Relaxed surfaces of Mn2C (Pnnm)

Miller indices refer to the conventional cell with roughly a = 4.5 Å, b = 4.4 Å, c = 2.8 Å. A slab's termination, or an adsorbate's site, needn't be the most stable one. Unless it was free, the lattice is the bulk crystal's, which may come from another functional.

A (011) slab (10 C and 20 Mn atoms), relaxed in PBEsol:
30
Lattice="4.5538 0 0 0 5.1386 0 0 0 24.7344" pbc="T T F"
Mn 1.605 0.869 7.396
Mn 0.672 3.438 7.396
C 4.412 0.02 7.511
C 2.419 2.589 7.511
Mn 3.891 1.64 8.283
Mn 2.939 4.209 8.283
Mn 1.605 2.346 9.399
Mn 0.672 4.915 9.399
C 0.011 1.452 10.039
C 2.266 4.022 10.039
Mn 2.922 0.596 10.575
Mn 3.908 3.165 10.575
Mn 0.643 1.291 11.813
Mn 1.634 3.861 11.813
C 2.277 0.429 12.367
C 0 2.998 12.367
Mn 2.92 2.136 12.922
Mn 3.911 4.705 12.922
Mn 1.631 0.262 14.159
Mn 0.645 2.831 14.159
C 2.288 1.975 14.696
C 4.543 4.544 14.696
Mn 3.882 1.081 15.336
Mn 2.948 3.65 15.336
Mn 1.614 1.788 16.451
Mn 0.662 4.357 16.451
C 0.142 0.838 17.224
C 2.135 3.407 17.224
Mn 3.882 2.558 17.338
Mn 2.948 5.128 17.338

A (110) slab (8 C and 16 Mn atoms), relaxed in PBEsol:
24
Lattice="2.7755 0 0 0 6.28 0 0 0 26.2082" pbc="T T F"
Mn 1.388 5.756 7.18
Mn 0 1.929 8.201
C 1.388 3.239 8.252
C 0 6.271 8.389
Mn 0 4.361 8.823
Mn 1.388 0.272 9.679
Mn 1.388 2.666 10.233
Mn 0 4.886 11.162
C 0 2.992 11.507
C 1.388 6.12 11.559
Mn 0 1.094 11.916
Mn 1.388 3.285 12.771
Mn 1.388 5.65 13.436
Mn 0 1.561 14.292
C 1.388 2.814 14.649
C 0 5.943 14.701
Mn 0 4.048 15.045
Mn 1.388 6.269 15.974
Mn 1.388 2.383 16.529
Mn 0 4.573 17.384
C 0 2.664 17.819
Mn 0 0.726 18.006
C 1.388 5.696 17.956
Mn 1.388 3.181 19.027

A (111) slab (20 C and 40 Mn atoms), relaxed in PBEsol:
60
Lattice="5.3329 0 0 2.444 9.8628 0 0 0 24.6717" pbc="T T F"
C 4.586 1.232 7.526
Mn 3.703 2.771 7.93
C 3.973 8.748 7.925
C 5.214 3.953 7.957
Mn 2.607 7.354 8.046
Mn 0.914 2.355 8.082
Mn 5.157 7.325 8.105
Mn 2.936 0.207 8.26
Mn 0.207 0.052 8.439
Mn 1.458 4.968 8.396
Mn 4.07 5.314 8.486
C 2.533 1.867 9.133
C 6.583 6.693 9.214
Mn 5.186 3.548 9.971
Mn 2.492 3.581 10.02
Mn 3.857 8.413 9.968
Mn 6.46 8.469 10.006
C 3.907 4.913 10.279
C 2.505 9.784 10.274
Mn 4.037 1.355 10.39
Mn 1.395 1.295 10.507
Mn 2.645 6.335 10.467
Mn 5.327 6.217 10.565
C 1.183 3.022 11.283
C 5.159 7.958 11.307
Mn 3.673 4.642 12.131
Mn 6.38 4.737 12.104
Mn 4.96 9.687 12.081
Mn 7.622 9.623 12.15
C 3.889 1.139 12.337
C 2.444 6.071 12.335
Mn 2.599 2.518 12.521
Mn 6.548 7.5 12.54
Mn 5.261 2.455 12.59
Mn 3.841 7.404 12.567
C 5.062 4.184 13.364
C 3.706 9.119 13.388
Mn 4.894 5.924 14.106
Mn 1.048 0.984 14.164
Mn 2.243 5.806 14.204
Mn 3.739 0.924 14.282
C 2.382 2.357 14.397
C 6.314 7.228 14.392
Mn 1.031 3.729 14.703
Mn 3.76 3.672 14.665
Mn 2.396 8.56 14.651
Mn 5.035 8.594 14.7
C 5.243 0.411 15.538
C 3.638 5.448 15.457
Mn 2.237 2.227 16.232
Mn 6.151 6.827 16.184
Mn 3.43 7.174 16.275
Mn 4.841 2.071 16.411
Mn 2.281 4.787 16.624
Mn 5.064 4.816 16.566
Mn 3.973 9.786 16.589
C 0.915 3.393 16.746
C 5.006 8.188 16.714
Mn 6.517 9.37 16.741
C 3.191 1.047 17.145

A (210) slab (24 C and 48 Mn atoms), relaxed in PBEsol:
72
Lattice="5.551 0 0 0 9.7747 0 0 0 26.3682" pbc="T T F"
C 0 9.733 7.327
C 1.397 6.873 8.049
C 4.154 6.873 8.049
Mn 1.423 2.99 8.086
Mn 4.128 2.99 8.086
Mn 1.415 0.62 8.215
Mn 4.136 0.62 8.215
Mn 0 8.106 8.176
Mn 2.775 8.155 8.215
Mn 0 5.61 8.376
Mn 2.775 5.614 8.38
C 0 3.797 9.071
C 2.775 3.819 9.136
Mn 1.395 6.969 10.061
Mn 4.156 6.969 10.061
C 1.391 0.869 10.153
C 4.16 0.869 10.153
Mn 0 2.169 10.162
Mn 2.775 2.164 10.185
Mn 1.37 4.49 10.242
Mn 4.181 4.49 10.242
Mn 0 9.344 10.235
Mn 2.775 9.332 10.183
C 0 7.663 11.168
C 2.775 7.67 11.181
Mn 1.388 0.997 12.091
Mn 4.163 0.997 12.091
Mn 0 5.981 12.14
Mn 2.775 5.979 12.137
Mn 0 3.389 12.224
Mn 2.775 3.39 12.23
C 1.387 4.688 12.166
C 4.164 4.688 12.166
Mn 1.384 8.359 12.268
Mn 4.167 8.359 12.268
C 0 1.705 13.179
C 2.775 1.705 13.19
Mn 0 0.02 14.138
Mn 2.775 0.022 14.144
Mn 1.391 4.826 14.1
Mn 4.16 4.826 14.1
Mn 0 7.206 14.231
Mn 2.775 7.204 14.228
C 1.388 8.497 14.203
C 4.163 8.497 14.203
Mn 1.388 2.413 14.277
Mn 4.163 2.413 14.277
C 0 5.515 15.187
C 2.775 5.522 15.2
Mn 2.775 3.841 16.133
Mn 1.405 8.695 16.127
Mn 4.146 8.695 16.127
Mn 0 1.246 16.184
Mn 2.775 1.241 16.207
C 1.385 2.542 16.215
C 4.166 2.542 16.215
Mn 0 3.853 16.185
Mn 1.38 6.216 16.308
Mn 4.171 6.216 16.308
C 0 9.366 17.233
C 2.775 9.388 17.297
Mn 0 7.571 17.989
Mn 2.775 7.575 17.993
Mn 1.361 2.79 18.154
Mn 4.19 2.79 18.154
Mn 0 5.03 18.154
Mn 2.775 5.079 18.192
Mn 1.352 0.42 18.283
Mn 4.199 0.42 18.283
C 1.379 6.312 18.319
C 4.172 6.312 18.319
C 2.775 3.452 19.042
